Relaxed structures from a DFT study of Zn on Ga's site at the intrinsic stacking fault on (111) in GaN (F-43m)

They can include metastable forms and reference structures, such as a clean host or a free molecule. Learned potentials proposed many of the starting structures, and made any amorphous part.

A guest at one site (Ga95N96Zn, charge -1), relaxed in r2SCAN:
192
Lattice="9.543 -5.5097 0 0 11.0193 0 0 0 20.7713" pbc="T T T"
N 4.774 -2.755 1.953
N 7.954 -2.755 1.952
N 3.189 -0.004 1.965
N 6.364 -0.001 1.953
N 1.591 2.764 1.965
N 4.771 2.754 1.952
N 7.95 2.754 1.953
N 0.001 5.513 1.953
N 3.181 5.512 1.953
N 6.361 5.508 1.953
N 9.535 5.505 1.965
N 1.591 8.266 1.952
Ga 6.365 -3.674 2.592
Ga 1.591 -0.914 2.593
Ga 4.774 -0.919 2.597
Ga 7.955 -0.919 2.592
Ga 0.004 1.835 2.593
Ga 3.178 1.835 2.593
Ga 6.361 1.836 2.592
Ga 1.591 4.594 2.597
Ga 4.77 4.591 2.592
Ga 7.951 4.591 2.597
Ga 0 7.349 2.592
Ga 3.182 7.349 2.592
N 6.363 -3.674 4.548
N 7.954 -0.918 4.548
N 6.362 1.836 4.548
N 4.771 4.591 4.548
N 0 7.348 4.548
N 3.182 7.348 4.548
N 1.591 -0.919 4.551
N 4.775 -0.92 4.553
N 0 1.837 4.551
N 3.182 1.837 4.551
N 1.591 4.595 4.553
N 7.95 4.59 4.553
Ga 7.954 -4.592 5.192
Ga 3.182 -1.835 5.192
Ga 6.365 -1.837 5.193
Ga 1.591 0.919 5.192
Ga 4.771 0.918 5.192
Ga 7.953 0.919 5.19
Ga 0.001 3.673 5.192
Ga 3.181 3.673 5.192
Ga 6.36 3.672 5.193
Ga 1.591 6.431 5.193
Ga 4.772 6.428 5.19
Ga 0 9.184 5.192
N 7.953 -4.591 7.144
N 3.182 -1.836 7.144
N 6.363 -1.837 7.144
N 1.591 0.919 7.144
N 4.772 0.918 7.144
N 7.953 0.919 7.142
N 0 3.674 7.144
N 3.181 3.674 7.144
N 6.361 3.673 7.144
N 1.591 6.429 7.144
N 4.772 6.428 7.142
N 0 9.183 7.144
Ga 4.772 -2.755 7.792
Ga 7.954 -2.755 7.793
Ga 0.001 0 7.793
Ga 3.181 0 7.793
Ga 6.363 0 7.792
Ga 1.591 2.755 7.793
Ga 4.771 2.755 7.794
Ga 7.953 2.755 7.792
Ga 0 5.51 7.792
Ga 3.182 5.51 7.792
Ga 6.362 5.51 7.792
Ga 1.591 8.266 7.794
N 4.772 -2.755 9.738
N 7.953 -2.754 9.739
N 0.001 0 9.738
N 3.181 0 9.738
N 6.363 0.001 9.738
N 1.591 2.755 9.738
N 4.772 2.755 9.739
N 7.953 2.755 9.738
N 0 5.51 9.738
N 3.182 5.51 9.738
N 6.362 5.511 9.738
N 1.591 8.265 9.739
Ga 7.953 -4.591 10.39
Ga 3.182 -1.836 10.39
Ga 6.362 -1.836 10.389
Ga 1.591 0.919 10.39
Ga 4.772 0.918 10.39
Ga 7.953 0.919 10.391
Ga 0.001 3.673 10.39
Ga 3.181 3.673 10.39
Ga 6.364 3.674 10.389
Ga 1.591 6.427 10.389
Ga 4.772 6.428 10.391
Ga 0 9.183 10.39
N 7.953 -4.591 12.332
N 3.181 -1.836 12.332
N 6.359 -1.834 12.33
N 1.591 0.919 12.332
N 4.772 0.919 12.332
N 7.953 0.919 12.335
N 0 3.673 12.332
N 3.182 3.673 12.332
N 6.366 3.675 12.33
N 1.591 6.425 12.33
N 4.772 6.428 12.335
N 0.001 9.183 12.332
Ga 4.771 -2.753 12.987
Ga 7.951 -2.753 12.983
Ga 0.002 0.001 12.989
Ga 3.18 0.001 12.989
Ga 6.361 0.001 12.987
Ga 1.591 2.754 12.989
Ga 4.774 2.756 12.983
Ga 7.955 2.756 12.987
Ga 0.001 5.508 12.987
Ga 3.181 5.508 12.987
Ga 6.364 5.511 12.987
Ga 1.591 8.262 12.983
N 4.769 -2.754 14.93
N 7.945 -2.75 14.918
N 0.002 0.001 14.927
N 3.18 0.001 14.927
N 6.36 0.002 14.93
N 1.591 2.754 14.927
N 4.78 2.76 14.918
N 7.956 2.756 14.93
N 0 5.507 14.93
N 3.182 5.507 14.93
N 6.365 5.512 14.93
N 1.591 8.256 14.918
Ga 6.363 -3.669 15.585
Ga 9.54 -3.671 15.597
Ga 4.766 -0.915 15.586
Ga 7.95 -0.92 15.585
Ga 3.185 1.839 15.597
Ga 6.362 1.84 15.585
Ga 1.591 4.585 15.586
Ga 4.775 4.589 15.585
Ga 7.959 4.595 15.586
Ga 0.004 7.345 15.585
Ga 3.178 7.345 15.585
Ga 1.591 10.098 15.597
N 9.487 -3.64 17.505
N 4.771 -0.918 17.53
N 7.945 -0.909 17.529
N 6.374 1.839 17.529
N 9.54 1.826 17.529
N 3.238 1.869 17.505
N 1.591 4.591 17.53
N 4.78 4.6 17.529
N 7.954 4.592 17.53
N 3.185 7.336 17.529
N 6.351 7.349 17.529
N 1.591 10.036 17.505
Ga 7.964 -4.581 18.167
Ga 9.54 -1.851 18.168
Ga 6.36 -1.835 18.172
Zn 1.591 0.918 18.175
Ga 4.761 0.929 18.168
Ga 7.953 0.918 18.175
Ga 3.185 3.659 18.167
Ga 6.365 3.675 18.172
Ga 1.591 6.425 18.172
Ga 4.772 6.428 18.175
Ga 0.015 9.188 18.168
Ga 3.167 9.188 18.168
N 3.184 -1.837 20.127
N 6.364 -1.837 20.127
N 4.774 0.916 20.127
N 7.953 0.919 20.13
N 0.001 3.676 20.127
N 3.181 3.676 20.127
N 6.361 3.672 20.127
N 9.541 3.673 20.127
N 1.591 6.43 20.127
N 4.772 6.428 20.13
N 7.951 6.426 20.127
N 1.591 0.919 20.199
Ga 4.771 -2.752 20.766
Ga 7.958 -2.757 20.764
Ga 0.014 0.008 20.767
Ga 3.168 0.008 20.767
Ga 6.36 0 20.766
Ga 1.591 2.74 20.767
Ga 4.767 2.752 20.764
Ga 7.954 2.757 20.766
Ga 0.002 5.508 20.766
Ga 3.18 5.508 20.766
Ga 6.365 5.51 20.766
Ga 1.591 8.27 20.764

A guest at one site (Ga95N96Zn, charge -1), relaxed in r2SCAN:
192
Lattice="9.543 -5.5097 0 0 11.0193 0 0 0 20.7713" pbc="T T T"
Zn 0 0.001 0.001
Ga 6.362 0.001 0
Ga 3.181 5.511 0
N 4.773 -2.755 1.953
N 7.953 -2.751 1.953
N 0 0.001 2.025
N 3.183 -0.001 1.953
N 6.362 0.001 1.956
N 1.59 2.759 1.953
N 4.77 2.755 1.953
N 7.95 2.755 1.953
N 0 5.513 1.953
N 3.181 5.511 1.956
N 6.36 5.509 1.953
N 1.593 8.265 1.953
Ga 6.367 -3.675 2.59
Ga 1.577 -0.909 2.593
Ga 4.769 -0.917 2.592
Ga 7.954 -0.92 2.592
Ga 0 1.822 2.593
Ga 3.176 1.835 2.59
Ga 6.363 1.84 2.592
Ga 1.589 4.59 2.592
Ga 4.774 4.593 2.592
Ga 7.966 4.6 2.593
Ga 3.179 7.35 2.592
Ga 0 7.353 2.59
N 6.363 -3.673 4.549
N 3.179 1.837 4.549
N 0 7.349 4.549
N 1.598 -0.922 4.563
N 4.773 -0.919 4.55
N 7.953 -0.915 4.55
N 0 1.847 4.563
N 6.359 1.837 4.55
N 1.59 4.595 4.55
N 4.769 4.591 4.55
N 7.944 4.588 4.563
N 3.183 7.347 4.55
Ga 7.956 -4.592 5.19
Ga 3.183 -1.836 5.194
Ga 6.364 -1.836 5.189
Ga 1.587 0.918 5.19
Ga 4.769 0.918 5.189
Ga 7.952 0.922 5.189
Ga 0 3.676 5.194
Ga 3.179 3.673 5.189
Ga 6.36 3.673 5.194
Ga 1.591 6.431 5.189
Ga 4.773 6.428 5.189
Ga 0 9.188 5.19
N 7.952 -4.59 7.148
N 3.184 -1.837 7.15
N 6.363 -1.836 7.145
N 1.591 0.92 7.148
N 4.771 0.919 7.145
N 7.952 0.92 7.145
N 0 3.678 7.15
N 3.18 3.674 7.145
N 6.359 3.673 7.15
N 1.591 6.43 7.145
N 4.772 6.428 7.145
N 0 9.183 7.148
Ga 4.773 -2.755 7.792
Ga 7.953 -2.754 7.791
Ga 0 0.001 7.791
Ga 3.18 0.001 7.791
Ga 6.362 0.001 7.79
Ga 1.59 2.756 7.791
Ga 4.769 2.755 7.792
Ga 7.952 2.757 7.791
Ga 0 5.513 7.792
Ga 3.181 5.511 7.79
Ga 6.362 5.51 7.791
Ga 1.591 8.266 7.791
N 4.772 -2.754 9.741
N 7.952 -2.753 9.741
N 0 0.001 9.741
N 3.181 0.001 9.741
N 6.362 0.001 9.74
N 1.59 2.756 9.741
N 4.77 2.755 9.741
N 7.952 2.756 9.741
N 0 5.512 9.741
N 3.181 5.511 9.74
N 6.362 5.511 9.741
N 1.591 8.265 9.741
Ga 7.952 -4.59 10.387
Ga 3.181 -1.835 10.386
Ga 6.362 -1.835 10.388
Ga 1.59 0.92 10.387
Ga 4.771 0.919 10.388
Ga 7.952 0.92 10.388
Ga 0 3.675 10.386
Ga 3.18 3.675 10.388
Ga 6.362 3.674 10.386
Ga 1.591 6.429 10.388
Ga 4.771 6.429 10.388
Ga 0 9.184 10.387
N 7.952 -4.59 12.333
N 3.18 -1.835 12.332
N 6.362 -1.835 12.334
N 1.59 0.919 12.333
N 4.772 0.919 12.334
N 7.952 0.919 12.334
N 0 3.674 12.332
N 3.181 3.675 12.334
N 6.362 3.675 12.332
N 1.591 6.429 12.334
N 4.771 6.429 12.334
N 0 9.184 12.333
Ga 4.77 -2.753 12.982
Ga 7.953 -2.754 12.983
Ga 0 0.001 12.983
Ga 3.181 0.001 12.983
Ga 6.362 0.001 12.985
Ga 1.59 2.756 12.983
Ga 4.773 2.757 12.982
Ga 7.952 2.756 12.983
Ga 0 5.509 12.982
Ga 3.181 5.511 12.985
Ga 6.362 5.511 12.983
Ga 1.59 8.266 12.983
N 4.768 -2.752 14.925
N 7.952 -2.754 14.926
N 0 0.001 14.926
N 3.181 0.001 14.926
N 6.362 0.001 14.93
N 1.59 2.756 14.926
N 4.775 2.758 14.925
N 7.953 2.756 14.926
N 0 5.507 14.925
N 3.181 5.511 14.93
N 6.362 5.511 14.926
N 1.59 8.266 14.926
Ga 6.36 -3.671 15.58
Ga 1.589 -0.916 15.586
Ga 4.77 -0.916 15.584
Ga 7.953 -0.919 15.584
Ga 0 1.836 15.586
Ga 3.183 1.839 15.58
Ga 6.364 1.839 15.584
Ga 1.59 4.591 15.584
Ga 4.773 4.593 15.584
Ga 7.954 4.593 15.586
Ga 0 7.345 15.58
Ga 3.179 7.349 15.584
N 6.354 -3.668 17.514
N 1.589 -0.917 17.524
N 4.769 -0.915 17.527
N 7.952 -0.92 17.527
N 0 1.836 17.524
N 3.189 1.842 17.515
N 6.365 1.838 17.527
N 1.591 4.59 17.527
N 4.774 4.595 17.527
N 7.954 4.593 17.524
N 0 7.338 17.515
N 3.178 7.348 17.527
Ga 7.95 -4.589 18.194
Ga 3.175 -1.832 18.183
Ga 6.359 -1.838 18.182
Ga 1.594 0.921 18.194
Ga 4.771 0.923 18.182
Ga 7.956 0.918 18.182
Ga 0 3.668 18.183
Ga 3.184 3.672 18.182
Ga 6.368 3.678 18.183
Ga 1.587 6.428 18.182
Ga 4.772 6.432 18.182
Ga 0 9.18 18.194
N 7.896 -4.558 20.102
N 3.18 -1.835 20.127
N 6.354 -1.827 20.127
N 4.783 0.922 20.127
N 7.949 0.908 20.127
N 1.647 0.952 20.102
N 0 3.674 20.127
N 3.189 3.683 20.127
N 6.362 3.675 20.127
N 1.594 6.418 20.127
N 4.76 6.431 20.127
N 0 9.119 20.102
Ga 4.769 -2.752 20.769
Ga 7.949 -2.768 20.765
Ga 3.17 0.011 20.765
Ga 1.594 2.741 20.765
Ga 4.774 2.758 20.769
Ga 7.967 2.76 20.765
Ga 0 5.508 20.769
Ga 6.373 5.521 20.765
Ga 1.576 8.27 20.765
